Relaxed structures: R-3m Al4C3(0001) on Pnma Ca2Si(100)

9 cells of Al4C3(0001) on 2 of Ca2Si(100), with [11-20] along [010]; the film is strained by +4.0% and −3.7% in the plane and +0.1% along its normal. The learned potential PET-MAD placed the film on the substrate, for up to three pairs of terminations. DFT then relaxed up to 6 Å on each side of the interface, with the rest of the substrate held and the rest of the film rigid, and the same atoms of each slab alone.

The strained slab of R-3m Al4C3(0001) alone (108 Al and 81 C atoms), relaxed in r2SCAN+rVV10:
189
Lattice="-9.618 0 0 -4.809 -8.9982 0 0 0 36" pbc="T T F"
Al -11.545 -7.708 6.535
Al -8.34 -7.708 6.535
Al -5.134 -7.708 6.535
Al -9.943 -4.709 6.535
Al -6.736 -4.709 6.535
Al -3.531 -4.708 6.535
Al -8.34 -1.709 6.535
Al -5.134 -1.71 6.535
Al -1.927 -1.71 6.535
C -13.149 -8.761 6.757
C -9.943 -8.762 6.757
C -6.738 -8.762 6.757
C -11.547 -5.762 6.757
C -8.34 -5.762 6.757
C -5.134 -5.762 6.757
C -9.943 -2.763 6.757
C -6.738 -2.763 6.757
C -3.531 -2.762 6.757
Al -13.149 -8.721 8.693
Al -9.943 -8.721 8.693
Al -6.737 -8.721 8.693
Al -11.546 -5.722 8.693
Al -8.34 -5.721 8.693
Al -5.133 -5.722 8.693
Al -9.943 -2.722 8.693
Al -6.737 -2.722 8.693
Al -3.531 -2.722 8.693
C -11.545 -7.779 9.696
C -8.34 -7.78 9.696
C -5.134 -7.78 9.696
C -9.943 -4.78 9.696
C -6.736 -4.78 9.696
C -3.531 -4.781 9.697
C -8.34 -1.781 9.696
C -5.134 -1.781 9.696
C -1.927 -1.781 9.696
Al -13.148 -6.841 10.689
Al -9.943 -6.841 10.69
Al -6.737 -6.841 10.69
Al -11.546 -3.841 10.69
Al -8.34 -3.841 10.689
Al -5.134 -3.841 10.69
Al -9.943 -0.842 10.69
Al -6.737 -0.842 10.69
Al -3.531 -0.842 10.689
C -13.149 -6.807 12.602
C -9.943 -6.807 12.602
C -6.737 -6.807 12.602
C -11.546 -3.808 12.602
C -8.34 -3.808 12.602
C -5.134 -3.808 12.602
C -9.943 -0.808 12.602
C -6.737 -0.808 12.602
C -3.531 -0.808 12.602
Al -11.546 -7.865 12.941
Al -8.34 -7.865 12.941
Al -5.134 -7.865 12.941
Al -9.943 -4.866 12.941
Al -6.737 -4.866 12.941
Al -3.531 -4.866 12.941
Al -8.34 -1.866 12.941
Al -5.134 -1.866 12.941
Al -1.928 -1.866 12.941
Al -13.15 -6.788 14.755
Al -9.944 -6.788 14.755
Al -6.738 -6.788 14.755
Al -11.547 -3.788 14.755
Al -8.341 -3.788 14.755
Al -5.135 -3.788 14.755
Al -9.944 -0.789 14.755
Al -6.738 -0.789 14.755
Al -3.532 -0.789 14.755
C -11.547 -7.846 15.092
C -8.341 -7.846 15.092
C -5.135 -7.846 15.092
C -9.944 -4.846 15.092
C -6.738 -4.846 15.092
C -3.532 -4.846 15.092
C -8.341 -1.847 15.092
C -5.135 -1.847 15.092
C -1.929 -1.847 15.092
Al -11.546 -7.791 17.007
Al -8.339 -7.791 17.007
Al -5.133 -7.791 17.007
Al -9.942 -4.792 17.007
Al -6.736 -4.792 17.007
Al -3.53 -4.792 17.007
Al -8.339 -1.792 17.007
Al -5.133 -1.792 17.007
Al -1.927 -1.792 17.007
C -13.148 -6.827 18
C -9.941 -6.827 18
C -6.735 -6.827 18
C -11.544 -3.828 18
C -8.338 -3.828 18
C -5.133 -3.828 18
C -9.941 -0.828 18
C -6.735 -0.828 18
C -3.529 -0.828 18
Al -13.147 -8.863 18.994
Al -9.941 -8.863 18.994
Al -6.735 -8.863 18.994
Al -11.544 -5.863 18.994
Al -8.338 -5.863 18.994
Al -5.132 -5.863 18.994
Al -9.941 -2.864 18.994
Al -6.735 -2.864 18.994
Al -3.529 -2.864 18.994
C -13.149 -8.807 20.907
C -9.943 -8.807 20.907
C -6.737 -8.807 20.907
C -11.546 -5.807 20.907
C -8.34 -5.807 20.907
C -5.134 -5.807 20.907
C -9.943 -2.808 20.907
C -6.737 -2.808 20.907
C -3.531 -2.808 20.907
Al -13.148 -6.865 21.247
Al -9.943 -6.865 21.247
Al -6.737 -6.865 21.247
Al -11.546 -3.866 21.247
Al -8.34 -3.866 21.247
Al -5.134 -3.866 21.247
Al -9.943 -0.867 21.247
Al -6.737 -0.867 21.247
Al -3.531 -0.867 21.247
Al -13.15 -8.787 23.06
Al -9.944 -8.787 23.06
Al -6.738 -8.787 23.06
Al -11.547 -5.788 23.06
Al -8.341 -5.788 23.06
Al -5.135 -5.788 23.06
Al -9.944 -2.788 23.06
Al -6.738 -2.788 23.06
Al -3.532 -2.788 23.06
C -13.15 -6.846 23.398
C -9.944 -6.846 23.398
C -6.738 -6.846 23.398
C -11.547 -3.847 23.398
C -8.341 -3.847 23.398
C -5.135 -3.847 23.398
C -9.944 -0.847 23.398
C -6.738 -0.847 23.398
C -3.532 -0.847 23.398
Al -13.147 -6.821 25.309
Al -9.941 -6.821 25.309
Al -6.735 -6.821 25.309
Al -11.544 -3.822 25.309
Al -8.338 -3.822 25.309
Al -5.132 -3.822 25.309
Al -9.941 -0.822 25.309
Al -6.735 -0.822 25.309
Al -3.529 -0.822 25.309
C -13.147 -8.872 26.291
C -9.941 -8.872 26.291
C -6.735 -8.872 26.291
C -11.544 -5.873 26.291
C -8.338 -5.873 26.291
C -5.132 -5.873 26.291
C -9.941 -2.873 26.291
C -6.735 -2.873 26.291
C -3.529 -2.873 26.291
Al -11.543 -7.926 27.3
Al -8.336 -7.926 27.3
Al -5.13 -7.926 27.3
Al -9.939 -4.927 27.3
Al -6.733 -4.927 27.3
Al -3.527 -4.927 27.3
Al -8.336 -1.927 27.3
Al -5.13 -1.927 27.3
Al -1.925 -1.927 27.3
C -11.546 -7.897 29.244
C -8.34 -7.897 29.244
C -5.134 -7.897 29.244
C -9.943 -4.898 29.244
C -6.737 -4.898 29.244
C -3.531 -4.898 29.244
C -8.34 -1.898 29.244
C -5.134 -1.898 29.244
C -1.928 -1.898 29.244
Al -13.149 -8.953 29.479
Al -9.943 -8.953 29.479
Al -6.737 -8.953 29.479
Al -11.546 -5.954 29.479
Al -8.34 -5.954 29.479
Al -5.134 -5.954 29.479
Al -9.943 -2.954 29.479
Al -6.737 -2.954 29.479
Al -3.531 -2.954 29.479
